Relaxed point defects in La4PdIn12 (Im-3m)

Each is one defect in a periodic cell, named by the atoms that it adds and removes. Nearby atoms may have rearranged, and its site needn't be the most stable one. Unless it was free, the lattice is the bulk crystal's, which may come from another functional.

One La vacancy (In36La11Pd3), relaxed in r2SCAN:
50
Lattice="0 -9.5966 0 -14.3949 4.7983 -4.7983 -28.7897 0 -19.1931" pbc="T T T"
In -38.495 -0.108 -21.831
In -38.481 -4.694 -21.599
La -36.019 2.39 -21.573
In -31.163 -4.824 -19.197
In -33.576 -2.43 -19.189
In -35.603 0.006 -19.187
In -31.572 -0.006 -19.199
In -33.6 2.43 -19.197
In -28.681 -6.959 -19.085
In -28.695 -4.903 -16.787
La -31.157 -2.39 -16.814
La -26.391 -2.399 -16.794
La -31.208 2.393 -16.801
In -28.681 0.108 -16.555
In -24.1 -7.436 -14.503
In -26.632 -4.894 -14.49
In -26.391 0.104 -14.499
In -28.695 2.406 -14.499
In -21.618 -9.571 -14.391
In -28.756 -2.416 -14.419
In -24.019 -1.998 -14.396
Pd -23.919 -4.72 -14.317
In -19.196 0.015 -12.325
La -21.624 -7.178 -12.005
In -19.205 -4.802 -11.965
La -21.629 -2.402 -11.998
In -24.026 0.024 -11.979
In -24.019 -4.799 -11.595
In -16.768 -4.802 -9.623
In -19.196 -2.728 -9.581
Pd -19.193 0 -9.597
In -16.456 -0.011 -9.608
In -19.19 2.728 -9.612
In -14.367 -4.798 -7.598
La -11.996 -7.197 -7.197
La -16.762 -2.419 -7.188
La -11.996 -2.399 -7.197
In -14.361 -0.024 -7.214
La -16.758 2.402 -7.195
Pd -14.468 4.72 -4.876
In -9.631 -7.18 -4.774
In -7.536 -4.787 -4.787
In -7.224 0.004 -4.772
In -14.367 1.998 -4.798
In -11.755 -4.703 -4.703
In -9.691 -2.406 -4.694
In -11.996 -0.104 -4.695
La -7.178 -2.393 -2.393
In -4.786 0.004 -2.43
In -4.795 -4.813 -2.07

One Pd vacancy (In36La12Pd2), relaxed in r2SCAN:
50
Lattice="0 -9.5966 0 -14.3949 4.7983 -4.7983 -28.7897 0 -19.1931" pbc="T T T"
In -38.388 0 -21.938
In -38.399 -4.798 -21.605
In -31.131 -4.798 -19.193
In -33.575 -2.386 -19.193
In -35.662 0 -19.193
In -31.277 0 -19.193
In -33.575 2.386 -19.193
La -26.388 -7.187 -16.784
In -28.79 -4.798 -16.814
La -31.191 -2.409 -16.784
La -26.388 -2.409 -16.784
La -31.191 2.409 -16.784
In -28.79 0 -16.716
In -23.993 -7.543 -14.395
In -26.749 -4.798 -14.395
Pd -24.008 -4.798 -14.395
In -23.993 -2.054 -14.395
In -26.448 0 -14.395
In -21.592 0 -14.395
In -19.191 0 -12.341
In -19.181 -4.798 -12.009
La -21.592 -2.399 -11.996
In -24.004 0 -11.983
La -21.592 2.399 -11.996
In -23.993 -4.798 -11.65
In -14.395 -7.177 -9.597
In -16.736 -4.798 -9.597
In -19.191 -2.745 -9.597
In -14.395 -2.42 -9.597
Pd -19.177 0 -9.597
In -16.435 0 -9.597
In -19.191 2.745 -9.597
In -14.395 -4.798 -7.275
La -11.993 -7.208 -7.208
La -16.797 -2.389 -7.208
La -11.993 -2.389 -7.208
In -14.395 0 -7.177
La -16.797 2.389 -7.208
In -9.609 -7.184 -4.798
In -11.908 -4.798 -4.798
In -7.522 -4.798 -4.798
In -9.609 -2.412 -4.798
In -12.053 0 -4.798
In -7.197 0 -4.798
La -7.197 -2.399 -2.399
In -4.786 0 -2.386
La -7.197 2.399 -2.399
In -4.796 -4.798 -2.054
In 0 -7.12 0
In 0 -2.477 0

One In vacancy (In35La12Pd3), relaxed in r2SCAN:
50
Lattice="0 -9.5966 0 -14.3949 4.7983 -4.7983 -28.7897 0 -19.1931" pbc="T T T"
In -38.395 0 -21.922
La -35.98 -7.194 -21.585
La -35.98 -2.403 -21.585
In -38.424 -4.798 -21.538
In -35.97 -4.798 -19.193
In -31.168 -4.798 -19.193
In -33.579 -2.41 -19.193
In -35.644 0 -19.193
In -31.532 0 -19.193
Pd -28.819 0 -19.193
In -33.579 2.41 -19.193
La -26.391 -7.194 -16.797
In -28.79 -4.798 -16.785
La -31.196 -2.392 -16.79
La -26.391 -2.402 -16.797
La -31.196 2.392 -16.79
In -28.767 0 -16.432
In -24.014 -7.559 -14.395
In -26.711 -4.798 -14.395
Pd -23.963 -4.798 -14.395
In -28.752 -2.344 -14.395
In -24.014 -2.037 -14.395
In -28.752 2.344 -14.395
In -19.185 0 -12.332
In -24.029 0 -12.05
La -21.585 -7.201 -12.003
In -19.202 -4.798 -11.985
La -21.585 -2.395 -12.003
In -24.001 -4.798 -11.666
In -16.811 -4.798 -9.597
In -19.201 -2.736 -9.597
Pd -19.193 0 -9.597
In -16.437 0 -9.597
In -19.201 2.736 -9.597
In -14.372 -4.798 -7.559
La -11.996 -7.201 -7.194
La -16.801 -2.406 -7.201
La -11.996 -2.396 -7.194
In -14.396 0 -7.207
La -16.801 2.406 -7.201
In -9.596 -7.188 -4.798
In -11.676 -4.798 -4.798
In -7.555 -4.798 -4.798
In -9.596 -2.408 -4.798
In -14.386 -2.07 -4.798
In -11.996 0 -4.798
In -7.219 0 -4.798
In -14.386 2.07 -4.798
In -4.808 0 -2.41
In -4.791 -4.798 -2.063
